Relaxed structures: I-42d MgSiAs2(100) on P63cm GdInO3(11-20)

2 cells of MgSiAs2(100) on 1 of GdInO3(11-20), with [001] along [1-100]; the film is strained by +4.2% and +2.6% in the plane and −3.3% along its normal. The learned potential PET-MAD placed the film on the substrate, for up to three pairs of terminations. DFT then relaxed up to 6 Å on each side of the interface, with the rest of the substrate held and the rest of the film rigid, and the same atoms of each slab alone.

The interface (64 As, 36 Gd, 36 In, 32 Mg, 108 O and 32 Si atoms), relaxed in r2SCAN+rVV10:
308
Lattice="10.9525 0 0 0 12.2973 0 0 0 56" pbc="T T F"
O 0.003 7.527 7.576
O 3.524 11.443 7.72
O 7.435 11.443 7.722
O 3.769 7.412 7.76
O 7.191 7.411 7.759
In 3.654 9.431 7.836
In 7.307 9.431 7.838
In 0.005 9.548 7.83
O 0.003 11.552 7.866
Gd 1.866 0.413 8.825
Gd 9.09 0.413 8.825
O 1.835 2.772 8.76
O 9.123 2.772 8.762
O 5.478 3.892 8.794
Gd 5.479 6.188 8.794
Gd 1.792 6.724 8.824
Gd 9.167 6.723 8.824
O 1.825 9.138 8.861
O 9.137 9.137 8.862
O 5.479 9.775 8.868
Gd 5.478 12.138 8.872
O 0.003 5.42 9.532
In 0.002 3.266 9.632
In 3.65 3.323 9.638
In 7.306 3.324 9.638
O 3.878 1.168 9.68
O 7.076 1.169 9.679
O 3.415 5.459 9.811
O 7.542 5.459 9.811
O 0.002 1.105 9.943
O 5.477 7.318 10.68
O 2.017 11.567 10.765
O 8.938 11.568 10.764
O 1.647 7.374 10.945
O 9.309 7.374 10.946
In 5.478 9.425 10.924
In 1.832 9.492 10.914
In 9.124 9.492 10.914
O 5.479 11.514 11.051
O 3.65 2.997 11.822
O 7.303 2.997 11.822
O 0 3.683 11.812
Gd 0.001 0.019 11.871
Gd 3.659 0.497 11.869
Gd 7.295 0.497 11.869
Gd 0.001 6.076 11.861
Gd 3.638 6.527 11.864
Gd 7.316 6.528 11.864
O 3.647 9.078 11.875
O 7.309 9.077 11.874
O 0.001 9.889 11.872
O 5.476 5.388 12.708
O 1.672 1.216 12.803
O 9.28 1.216 12.803
In 1.826 3.312 12.892
In 5.476 3.312 12.89
In 9.126 3.312 12.892
O 1.984 5.388 12.983
O 8.968 5.388 12.983
O 5.476 1.216 13.068
O 0 7.364 13.769
In 0 9.46 13.946
In 3.65 9.46 13.945
In 7.303 9.46 13.945
O 3.492 11.536 13.854
O 7.461 11.536 13.854
O 3.804 7.364 14.034
O 7.149 7.364 14.034
O 0 11.536 14.129
Gd 1.825 0.435 14.999
Gd 9.127 0.435 14.999
O 1.825 2.973 14.999
O 9.127 2.973 14.999
O 5.476 3.688 14.999
Gd 5.476 6.125 14.999
Gd 1.825 6.583 14.999
Gd 9.127 6.583 14.999
O 1.825 9.122 14.999
O 9.127 9.122 14.999
O 5.476 9.837 14.999
Gd 5.476 12.274 14.999
O 0 5.388 15.87
O 3.804 1.216 15.965
O 7.149 1.216 15.965
In 0 3.312 16.052
In 3.65 3.312 16.054
In 7.303 3.312 16.054
O 3.492 5.388 16.145
O 7.461 5.388 16.145
O 0 1.216 16.23
O 5.476 7.364 16.93
O 1.984 11.536 17.015
O 8.968 11.536 17.015
In 1.826 9.46 17.107
In 5.476 9.46 17.108
In 9.126 9.46 17.107
O 1.672 7.364 17.195
O 9.28 7.364 17.195
O 5.476 11.536 17.291
Gd 3.651 0.435 18.161
Gd 7.302 0.435 18.161
O 3.651 2.973 18.161
O 7.302 2.973 18.161
O 0 3.688 18.161
Gd 0 6.125 18.161
Gd 3.651 6.583 18.161
Gd 7.302 6.583 18.161
O 3.651 9.122 18.161
O 7.302 9.122 18.161
O 0 9.837 18.161
Gd 0 12.274 18.161
O 5.476 5.388 19.031
O 1.672 1.216 19.127
O 9.28 1.216 19.127
In 1.826 3.312 19.215
In 5.476 3.312 19.214
In 9.126 3.312 19.215
O 1.984 5.388 19.307
O 8.968 5.388 19.307
O 5.476 1.216 19.392
O 0 7.364 20.092
O 3.492 11.536 20.177
O 7.461 11.536 20.177
In 0 9.46 20.27
In 3.65 9.46 20.268
In 7.303 9.46 20.268
O 3.804 7.364 20.357
O 7.149 7.364 20.357
O 10.936 11.536 20.44
Gd 1.824 0.431 21.29
Gd 9.11 0.418 21.314
O 1.833 2.975 21.329
O 9.115 2.971 21.336
O 5.526 3.694 21.337
Gd 5.493 6.115 21.283
Gd 1.817 6.609 21.262
Gd 9.127 6.612 21.34
O 1.828 9.104 21.283
O 9.121 9.115 21.336
O 5.479 9.851 21.315
Gd 5.467 12.251 21.291
O 3.819 1.264 22.221
O 0.003 5.347 22.204
O 7.12 1.273 22.351
In 0.011 3.255 22.382
In 3.671 3.359 22.384
O 3.492 5.423 22.387
O 10.916 1.159 22.513
In 7.341 3.354 22.459
O 7.465 5.41 22.56
O 5.511 7.335 23.157
O 2.091 11.536 23.248
In 1.868 9.439 23.422
O 8.886 11.592 23.372
O 1.596 7.295 23.456
In 9.113 9.441 23.487
In 5.49 9.488 23.468
O 9.333 7.282 23.56
O 5.495 11.598 23.584
Gd 3.637 6.693 24.248
O 0.029 9.88 24.179
Gd 3.627 0.584 24.32
O 3.673 9.002 24.285
Gd 0.092 12.13 24.339
Gd 7.226 0.453 24.396
Gd 0.074 6.027 24.357
O 7.294 9.023 24.383
O 3.803 3.005 24.458
O 10.94 3.662 24.466
Gd 7.227 6.724 24.457
O 7.486 2.95 24.645
O 1.621 1.265 25.034
O 5.296 5.543 25.429
O 2.232 5.278 25.585
O 8.932 5.505 25.647
O 5.441 1.219 25.66
In 9.325 3.144 25.712
In 1.915 3.201 25.704
In 5.546 3.406 25.676
O 9.388 0.922 25.766
Mg 3.722 5.671 26.952
Si 9.262 0.054 27.188
Si 8.983 5.672 27.272
Mg 4.937 0.569 27.403
As 10.678 10.67 27.394
As 2.497 7.817 27.683
As 2.622 1.693 27.892
As 10.484 4.085 27.924
As 7.628 7.388 27.878
As 7.553 1.148 28.226
As 5.39 10.385 28.155
As 5.318 4.197 28.337
Mg 9.365 9.133 29.221
Mg 1.147 12.095 29.221
Si 3.783 8.946 29.272
Mg 1.388 6.184 29.404
Si 3.844 2.766 29.539
Si 6.495 6.008 29.477
Si 6.475 11.88 29.633
Mg 9.076 2.777 29.682
As 5.102 7.486 30.679
As 5.183 1.248 30.81
As 2.421 4.15 30.85
As 2.418 10.271 30.772
As 7.837 4.694 30.91
As 8.005 10.672 30.911
As 10.695 1.252 31.026
As 10.634 7.466 30.988
Si 1.055 2.831 32.288
Mg 6.566 2.833 32.291
Mg 3.789 5.909 32.289
Si 9.296 5.904 32.288
Si 1.055 8.98 32.288
Mg 6.566 8.982 32.291
Mg 3.789 12.058 32.289
Si 9.296 12.053 32.288
As 10.655 4.371 33.524
As 10.655 10.52 33.524
As 7.917 1.054 33.716
As 2.438 1.536 33.714
As 7.917 7.202 33.716
As 2.438 7.684 33.714
As 5.175 4.369 33.906
As 5.175 10.518 33.906
Si 3.82 2.83 35.141
Mg 9.265 2.835 35.142
Mg 1.09 5.907 35.144
Si 6.531 5.905 35.141
Si 3.82 8.979 35.141
Mg 9.265 8.984 35.142
Mg 1.09 12.056 35.144
Si 6.531 12.054 35.141
As 5.179 1.297 36.377
As 5.179 7.445 36.377
As 2.441 4.128 36.569
As 7.914 4.61 36.567
As 2.441 10.277 36.569
As 7.914 10.759 36.567
As 10.651 1.295 36.759
As 10.651 7.444 36.759
Si 1.055 2.831 37.994
Mg 6.566 2.833 37.997
Mg 3.789 5.909 37.995
Si 9.296 5.904 37.994
Si 1.055 8.98 37.994
Mg 6.566 8.982 37.997
Mg 3.789 12.058 37.995
Si 9.296 12.053 37.994
As 10.655 4.371 39.229
As 10.655 10.52 39.229
As 7.917 1.054 39.422
As 2.438 1.536 39.42
As 7.917 7.202 39.422
As 2.438 7.684 39.42
As 5.175 4.369 39.612
As 5.175 10.518 39.612
Si 3.82 2.83 40.847
Mg 9.265 2.835 40.848
Mg 1.09 5.907 40.85
Si 6.531 5.905 40.847
Si 3.82 8.979 40.847
Mg 9.265 8.984 40.848
Mg 1.09 12.056 40.85
Si 6.531 12.054 40.847
As 5.179 1.297 42.082
As 5.179 7.445 42.082
As 2.441 4.128 42.275
As 7.914 4.61 42.273
As 2.441 10.277 42.275
As 7.914 10.759 42.273
As 10.651 1.295 42.465
As 10.651 7.444 42.465
Si 1.055 2.831 43.7
Mg 6.566 2.833 43.702
Mg 3.789 5.909 43.7
Si 9.296 5.904 43.699
Si 1.055 8.98 43.7
Mg 6.566 8.982 43.702
Mg 3.789 12.058 43.7
Si 9.296 12.053 43.699
As 10.648 4.342 44.947
As 10.648 10.491 44.947
As 7.954 1.076 45.132
As 7.954 7.225 45.132
As 2.423 1.617 45.233
As 5.318 4.466 45.191
As 2.423 7.766 45.233
As 5.318 10.615 45.191
Si 4.107 2.877 46.405
Si 4.107 9.025 46.405
Si 6.682 5.864 46.606
Si 6.682 12.013 46.606
Mg 9.208 2.866 46.7
Mg 1.111 5.651 46.718
Mg 9.208 9.014 46.7
Mg 1.111 11.8 46.718
Si 1.44 2.29 47.478
Si 1.44 8.439 47.478
As 5.021 1.081 47.71
As 5.021 7.23 47.71
As 2.825 4.024 48.048
As 2.825 10.173 48.048
As 8.027 4.782 48.167
As 8.027 10.931 48.167
As 10.7 1.151 48.257
As 10.7 7.3 48.257
Mg 6.113 3.224 48.53
Mg 6.113 9.373 48.53

The strained slab of I-42d MgSiAs2(100) alone (64 As, 32 Mg and 32 Si atoms), relaxed in r2SCAN+rVV10:
128
Lattice="10.9525 0 0 0 12.2973 0 0 0 34.56" pbc="T T F"
Mg 4.088 0.075 6.695
Mg 4.089 6.225 6.695
As 10.582 4.241 7
As 10.582 10.389 7
As 2.299 1.741 7.122
As 2.3 7.89 7.121
As 7.54 0.971 7.184
As 7.539 7.119 7.184
As 5.333 4.185 7.559
As 5.334 10.334 7.559
Si 8.896 5.383 7.773
Si 8.896 11.531 7.774
Mg 9.23 2.598 8.563
Mg 1.111 5.948 8.587
Mg 9.23 8.747 8.563
Mg 1.111 12.097 8.587
Si 3.675 2.795 8.678
Si 3.675 8.943 8.678
Si 6.253 5.997 8.832
Si 6.253 12.146 8.833
As 7.888 4.718 10.037
As 7.888 10.867 10.037
As 5.033 1.401 10.083
As 2.386 4.161 10.137
As 5.033 7.55 10.083
As 2.386 10.31 10.137
As 10.639 1.285 10.329
As 10.639 7.434 10.329
Si 1.036 2.847 11.569
Mg 6.547 2.849 11.572
Mg 3.77 5.925 11.57
Si 9.277 5.92 11.569
Si 1.036 8.996 11.569
Mg 6.547 8.997 11.572
Mg 3.77 12.074 11.57
Si 9.277 12.069 11.569
As 10.636 4.387 12.804
As 10.636 10.536 12.804
As 7.898 1.069 12.997
As 2.419 1.552 12.995
As 7.898 7.218 12.997
As 2.419 7.7 12.995
As 5.156 4.385 13.187
As 5.156 10.534 13.187
Si 3.801 2.846 14.422
Mg 9.246 2.851 14.422
Mg 1.071 5.923 14.425
Si 6.513 5.921 14.422
Si 3.801 8.995 14.422
Mg 9.246 9 14.422
Mg 1.071 12.072 14.425
Si 6.513 12.07 14.422
As 5.16 1.313 15.657
As 5.16 7.461 15.657
As 7.895 4.626 15.848
As 7.895 10.775 15.848
As 2.422 4.144 15.85
As 2.422 10.292 15.85
As 10.632 1.311 16.04
As 10.632 7.46 16.04
Si 1.036 2.847 17.275
Mg 6.547 2.849 17.277
Mg 3.77 5.925 17.275
Si 9.277 5.92 17.274
Si 1.036 8.996 17.275
Mg 6.547 8.997 17.277
Mg 3.77 12.074 17.275
Si 9.277 12.069 17.274
As 10.636 4.387 18.51
As 10.636 10.536 18.51
As 7.898 1.069 18.703
As 2.419 1.552 18.701
As 7.898 7.218 18.703
As 2.419 7.7 18.701
As 5.156 4.385 18.893
As 5.156 10.534 18.893
Si 3.801 2.846 20.127
Mg 9.246 2.851 20.128
Mg 1.071 5.923 20.13
Si 6.513 5.921 20.128
Si 3.801 8.995 20.127
Mg 9.246 9 20.128
Mg 1.071 12.072 20.13
Si 6.513 12.07 20.128
As 5.16 1.313 21.363
As 5.16 7.461 21.363
As 2.422 4.144 21.556
As 7.895 4.626 21.554
As 2.422 10.292 21.556
As 7.895 10.775 21.554
As 10.632 1.311 21.746
As 10.632 7.46 21.746
Si 1.036 2.847 22.981
Mg 6.547 2.849 22.983
Mg 3.77 5.925 22.981
Si 9.277 5.92 22.98
Si 1.036 8.996 22.981
Mg 6.547 8.997 22.983
Mg 3.77 12.074 22.981
Si 9.277 12.069 22.98
As 10.63 4.358 24.228
As 10.63 10.507 24.228
As 7.935 1.092 24.413
As 7.935 7.241 24.413
As 2.404 1.633 24.514
As 5.299 4.482 24.472
As 2.404 7.782 24.514
As 5.299 10.631 24.472
Si 4.088 2.892 25.685
Si 4.088 9.041 25.685
Si 6.663 5.88 25.887
Si 6.663 12.029 25.887
Mg 9.189 2.882 25.98
Mg 1.092 5.667 25.999
Mg 9.189 9.03 25.98
Mg 1.092 11.816 25.999
Si 1.421 2.306 26.758
Si 1.421 8.454 26.758
As 5.002 1.097 26.991
As 5.002 7.245 26.991
As 2.806 4.04 27.328
As 2.806 10.189 27.328
As 8.008 4.798 27.448
As 8.008 10.947 27.448
As 10.682 1.167 27.538
As 10.682 7.316 27.538
Mg 6.094 3.24 27.811
Mg 6.094 9.389 27.811

The interface (64 As, 36 Gd, 36 In, 32 Mg, 108 O and 32 Si atoms), relaxed in r2SCAN+rVV10:
308
Lattice="10.9525 0 0 0 12.2973 0 0 0 56" pbc="T T F"
O 0.003 7.527 7.142
O 3.769 7.412 7.326
O 7.191 7.411 7.325
O 3.524 11.443 7.286
O 7.435 11.443 7.288
In 3.654 9.431 7.402
In 7.307 9.431 7.404
In 0.005 9.548 7.396
O 0.003 11.552 7.432
O 1.835 2.772 8.327
O 9.123 2.772 8.328
Gd 1.866 0.413 8.391
Gd 9.09 0.413 8.391
O 5.478 3.892 8.36
Gd 5.479 6.188 8.36
Gd 1.792 6.724 8.39
Gd 9.167 6.723 8.39
O 1.825 9.138 8.428
O 9.137 9.137 8.428
O 5.479 9.775 8.434
Gd 5.478 12.138 8.438
O 0.003 5.42 9.098
O 3.878 1.168 9.246
O 7.076 1.169 9.246
In 0.002 3.266 9.198
In 3.65 3.323 9.204
In 7.306 3.324 9.204
O 3.415 5.459 9.377
O 7.542 5.459 9.377
O 0.002 1.105 9.509
O 5.477 7.318 10.246
O 2.017 11.567 10.331
O 8.938 11.568 10.33
O 1.647 7.374 10.511
O 9.309 7.374 10.512
In 5.478 9.425 10.491
In 1.832 9.492 10.48
In 9.124 9.492 10.48
O 5.479 11.514 10.617
Gd 0.001 0.019 11.437
Gd 3.659 0.497 11.436
Gd 7.295 0.497 11.435
O 3.65 2.997 11.388
O 7.303 2.997 11.388
O 0 3.683 11.378
Gd 0.001 6.076 11.427
Gd 3.638 6.527 11.43
Gd 7.316 6.528 11.43
O 3.647 9.078 11.441
O 7.309 9.077 11.44
O 0.001 9.889 11.438
O 5.476 5.388 12.274
O 1.672 1.216 12.369
O 9.28 1.216 12.369
In 1.826 3.312 12.458
In 5.476 3.312 12.457
In 9.126 3.312 12.458
O 1.984 5.388 12.55
O 8.968 5.388 12.55
O 5.476 1.216 12.634
O 0 7.364 13.335
O 3.492 11.536 13.42
O 7.461 11.536 13.42
In 0 9.46 13.513
In 3.65 9.46 13.511
In 7.303 9.46 13.511
O 3.804 7.364 13.6
O 7.149 7.364 13.6
O 0 11.536 13.695
Gd 1.825 0.435 14.566
Gd 9.127 0.435 14.566
O 1.825 2.973 14.566
O 9.127 2.973 14.566
O 5.476 3.688 14.566
Gd 5.476 6.125 14.566
Gd 1.825 6.583 14.566
Gd 9.127 6.583 14.566
O 1.825 9.122 14.566
O 9.127 9.122 14.566
O 5.476 9.837 14.566
Gd 5.476 12.274 14.566
O 0 5.388 15.436
O 3.804 1.216 15.531
O 7.149 1.216 15.531
In 0 3.312 15.618
In 3.65 3.312 15.62
In 7.303 3.312 15.62
O 3.492 5.388 15.711
O 7.461 5.388 15.711
O 0 1.216 15.796
O 5.476 7.364 16.497
O 1.984 11.536 16.581
O 8.968 11.536 16.581
In 1.826 9.46 16.673
In 5.476 9.46 16.674
In 9.126 9.46 16.673
O 1.672 7.364 16.762
O 9.28 7.364 16.762
O 5.476 11.536 16.857
Gd 3.651 0.435 17.727
Gd 7.302 0.435 17.727
O 3.651 2.973 17.727
O 7.302 2.973 17.727
O 0 3.688 17.727
Gd 0 6.125 17.727
Gd 3.651 6.583 17.727
Gd 7.302 6.583 17.727
O 3.651 9.122 17.727
O 7.302 9.122 17.727
O 0 9.837 17.727
Gd 0 12.274 17.727
O 5.476 5.388 18.598
O 1.672 1.216 18.693
O 9.28 1.216 18.693
In 1.826 3.312 18.782
In 5.476 3.312 18.78
In 9.126 3.312 18.782
O 1.984 5.388 18.873
O 8.968 5.388 18.873
O 5.476 1.216 18.958
O 0 7.364 19.658
O 3.492 11.536 19.743
O 7.461 11.536 19.743
In 0 9.46 19.836
In 3.65 9.46 19.834
In 7.303 9.46 19.834
O 3.804 7.364 19.923
O 7.149 7.364 19.923
O 0.004 11.54 20.008
Gd 5.473 6.112 20.847
Gd 9.129 6.615 20.846
Gd 1.846 0.405 20.879
Gd 9.112 0.411 20.872
O 1.846 2.936 20.886
O 9.102 2.95 20.897
O 5.459 3.688 20.904
Gd 1.816 6.621 20.86
O 1.833 9.133 20.879
O 9.116 9.119 20.874
O 5.481 9.848 20.918
Gd 5.49 12.241 20.871
O 10.95 5.356 21.705
O 3.864 1.246 21.883
O 7.122 1.255 21.866
In 0.001 3.275 21.888
In 3.63 3.33 21.982
In 7.285 3.334 21.997
O 3.471 5.392 22.036
O 7.469 5.39 22.003
O 0.009 1.163 22.101
O 5.492 7.323 22.724
O 8.812 11.543 22.868
O 2.136 11.588 22.898
O 1.615 7.307 23.043
O 9.306 7.282 23.026
In 9.046 9.419 23.031
In 1.86 9.456 23.038
In 5.51 9.446 23.083
O 5.514 11.563 23.231
O 10.924 10.003 23.603
Gd 10.928 6.059 23.894
Gd 7.291 6.542 23.92
Gd 3.679 6.669 23.903
O 3.67 8.987 23.94
Gd 10.883 12.191 23.909
Gd 3.75 0.453 23.958
Gd 7.292 0.563 23.98
O 0.058 3.63 23.955
O 3.493 2.9 24.109
O 7.216 3.005 24.13
O 7.288 8.919 24.051
O 5.446 5.474 24.83
O 9.243 1.058 24.924
O 1.875 0.811 25.232
In 9.176 3.145 25.192
O 8.903 5.318 25.181
O 1.989 5.46 25.217
In 1.718 3.19 25.284
In 5.296 3.46 25.297
O 5.564 1.27 25.579
As 10.583 8.278 26.149
As 1.598 11.828 26.559
As 2.651 6.066 26.82
Mg 9.24 6.118 26.876
As 10.887 3.228 27.214
Si 3.648 10.275 27.352
Mg 5.941 1.233 27.49
Mg 4.989 7.867 27.62
Si 3.761 4.059 27.67
Mg 9.472 9.954 27.768
Si 0.865 7.396 27.87
Si 0.878 1.275 28.048
As 2.32 8.945 28.943
As 4.956 11.59 28.898
As 7.665 2.738 29.039
As 5.112 5.536 28.954
As 7.499 8.769 29.077
As 10.267 12.138 29.091
As 2.555 2.592 29.154
As 10.378 5.979 29.176
Si 8.872 1.185 30.448
Mg 0.841 4.14 30.416
Si 6.372 4.187 30.431
Si 6.299 10.362 30.397
Mg 3.656 7.224 30.529
Si 8.932 7.318 30.461
Mg 0.785 10.398 30.517
Mg 3.859 0.938 30.584
As 7.631 5.761 31.709
As 7.585 11.899 31.687
As 10.378 2.467 31.876
As 4.905 2.949 31.878
As 10.378 8.616 31.876
As 4.905 9.098 31.878
As 2.163 5.782 32.068
As 2.163 11.931 32.068
Si 0.808 1.173 33.302
Mg 6.253 1.168 33.303
Si 3.519 4.246 33.303
Mg 9.03 4.244 33.305
Si 0.808 7.321 33.302
Mg 6.253 7.316 33.303
Si 3.519 10.395 33.303
Mg 9.03 10.393 33.305
As 2.167 2.706 34.538
As 2.167 8.855 34.538
As 4.902 5.541 34.728
As 10.381 6.024 34.731
As 4.902 11.69 34.728
As 10.381 12.172 34.731
As 7.639 2.708 34.921
As 7.639 8.857 34.921
Mg 3.554 1.17 36.158
Si 8.995 1.172 36.156
Mg 0.777 4.242 36.156
Si 6.284 4.247 36.155
Mg 3.554 7.319 36.158
Si 8.995 7.32 36.156
Mg 0.777 10.391 36.156
Si 6.284 10.396 36.155
As 7.643 5.78 37.391
As 7.643 11.929 37.391
As 10.378 2.467 37.581
As 4.905 2.949 37.584
As 10.378 8.616 37.581
As 4.905 9.098 37.584
As 2.163 5.782 37.773
As 2.163 11.931 37.773
Si 0.808 1.173 39.008
Mg 6.253 1.168 39.009
Si 3.519 4.246 39.008
Mg 9.03 4.244 39.011
Si 0.808 7.321 39.008
Mg 6.253 7.316 39.009
Si 3.519 10.395 39.008
Mg 9.03 10.393 39.011
As 2.167 2.706 40.244
As 2.167 8.855 40.244
As 4.902 5.541 40.434
As 10.381 6.024 40.436
As 4.902 11.69 40.434
As 10.381 12.172 40.436
As 7.639 2.708 40.626
As 7.639 8.857 40.626
Mg 3.554 1.17 41.864
Si 8.995 1.172 41.861
Mg 0.777 4.242 41.862
Si 6.284 4.247 41.861
Mg 3.554 7.319 41.864
Si 8.995 7.32 41.861
Mg 0.777 10.391 41.862
Si 6.284 10.396 41.861
As 7.643 5.78 43.097
As 7.643 11.929 43.097
As 10.378 2.467 43.287
As 4.905 2.949 43.289
As 10.378 8.616 43.287
As 4.905 9.098 43.289
As 2.163 5.782 43.479
As 2.163 11.931 43.479
Mg 6.266 1.066 44.731
Si 0.807 1.193 44.688
Si 3.519 4.255 44.725
Mg 9.133 4.427 44.695
Mg 6.266 7.215 44.731
Si 0.807 7.341 44.688
Si 3.519 10.403 44.725
Mg 9.133 10.576 44.695
As 2.128 2.737 45.962
As 2.128 8.885 45.962
As 4.902 5.387 46.226
As 4.902 11.536 46.226
As 10.404 0.226 46.304
As 10.404 6.374 46.304
Si 8.14 1.163 46.608
Si 8.14 7.311 46.608
Mg 0.126 4.021 47.037
Mg 0.126 10.17 47.037
As 8.573 3.432 47.07
As 8.573 9.58 47.07
Mg 4.001 1.438 47.243
Mg 4.001 7.586 47.243
Si 6.497 4.363 47.786
Si 6.497 10.511 47.786
As 7.341 0.408 48.733
As 7.341 6.557 48.733
As 5.655 2.362 48.95
As 5.655 8.511 48.95

The strained slab of I-42d MgSiAs2(100) alone (64 As, 32 Mg and 32 Si atoms), relaxed in r2SCAN+rVV10:
128
Lattice="10.9525 0 0 0 12.2973 0 0 0 36" pbc="T T F"
As 9.781 7.909 6.554
As 0.291 3.166 6.701
As 1.822 5.132 6.899
As 2.215 12.139 6.938
Mg 4.169 1.443 7.798
Si 0.435 7.012 7.96
Si 3.638 4.002 8.115
Mg 7.837 6.869 8.135
Mg 9.639 9.946 8.162
Si 1.009 1.475 8.264
Mg 9.405 3.669 8.448
Si 2.958 10.585 8.499
As 5.2 5.547 9.237
As 2.021 8.588 9.21
As 4.953 11.498 9.292
As 10.372 12.28 9.345
As 7.433 2.479 9.61
As 10.165 5.882 9.652
As 7.752 8.927 9.746
As 2.421 2.655 9.751
Mg 3.72 7.205 10.805
Si 8.956 1.146 10.891
Si 6.312 4.192 10.853
Mg 0.752 10.431 10.892
Mg 0.796 4.217 11.027
Si 6.304 10.374 10.954
Mg 3.817 0.947 11.052
Si 8.924 7.301 11.063
As 7.59 5.714 12.212
As 7.657 11.903 12.177
As 10.402 2.442 12.354
As 4.929 2.924 12.356
As 10.402 8.591 12.354
As 4.929 9.073 12.356
As 2.187 5.757 12.546
As 2.187 11.906 12.546
Si 0.832 1.148 13.78
Mg 6.277 1.143 13.781
Si 3.543 4.221 13.781
Mg 9.055 4.22 13.783
Si 0.832 7.296 13.78
Mg 6.277 7.292 13.781
Si 3.543 10.37 13.781
Mg 9.055 10.368 13.783
As 2.191 2.681 15.016
As 2.191 8.83 15.016
As 4.926 5.516 15.207
As 10.406 5.999 15.209
As 4.926 11.665 15.207
As 10.406 12.147 15.209
As 7.663 2.683 15.399
As 7.663 8.832 15.399
Mg 3.578 1.145 16.636
Si 9.02 1.147 16.634
Mg 0.801 4.217 16.634
Si 6.309 4.222 16.633
Mg 3.578 7.294 16.636
Si 9.02 7.296 16.634
Mg 0.801 10.366 16.634
Si 6.309 10.371 16.633
As 7.668 5.756 17.869
As 7.668 11.904 17.869
As 10.402 2.442 18.06
As 4.929 2.924 18.062
As 10.402 8.591 18.06
As 4.929 9.073 18.062
As 2.187 5.757 18.252
As 2.187 11.906 18.252
Si 0.832 1.148 19.486
Mg 6.277 1.143 19.487
Si 3.543 4.221 19.487
Mg 9.055 4.22 19.489
Si 0.832 7.296 19.486
Mg 6.277 7.292 19.487
Si 3.543 10.37 19.487
Mg 9.055 10.368 19.489
As 2.191 2.681 20.722
As 2.191 8.83 20.722
As 4.926 5.516 20.913
As 10.406 5.999 20.915
As 4.926 11.665 20.913
As 10.406 12.147 20.915
As 7.663 2.683 21.105
As 7.663 8.832 21.105
Mg 3.578 1.145 22.342
Si 9.02 1.147 22.34
Mg 0.801 4.217 22.34
Si 6.309 4.222 22.339
Mg 3.578 7.294 22.342
Si 9.02 7.296 22.34
Mg 0.801 10.366 22.34
Si 6.309 10.371 22.339
As 7.668 5.756 23.575
As 7.668 11.904 23.575
As 10.402 2.442 23.765
As 4.929 2.924 23.768
As 10.402 8.591 23.765
As 4.929 9.073 23.768
As 2.187 5.757 23.957
As 2.187 11.906 23.957
Mg 6.29 1.041 25.209
Si 0.831 1.168 25.166
Si 3.543 4.23 25.204
Mg 9.157 4.402 25.173
Mg 6.29 7.19 25.209
Si 0.831 7.316 25.166
Si 3.543 10.378 25.204
Mg 9.157 10.551 25.173
As 2.152 2.712 26.44
As 2.152 8.86 26.44
As 4.926 5.362 26.704
As 4.926 11.511 26.704
As 10.428 0.201 26.782
As 10.428 6.349 26.782
Si 8.165 1.138 27.086
Si 8.165 7.286 27.086
As 8.598 3.407 27.549
Mg 0.15 3.997 27.515
As 8.598 9.556 27.549
Mg 0.15 10.145 27.515
Mg 4.025 1.413 27.721
Mg 4.025 7.562 27.721
Si 6.521 4.338 28.264
Si 6.521 10.486 28.264
As 7.365 0.383 29.212
As 7.365 6.532 29.212
As 5.68 2.337 29.429
As 5.68 8.486 29.429
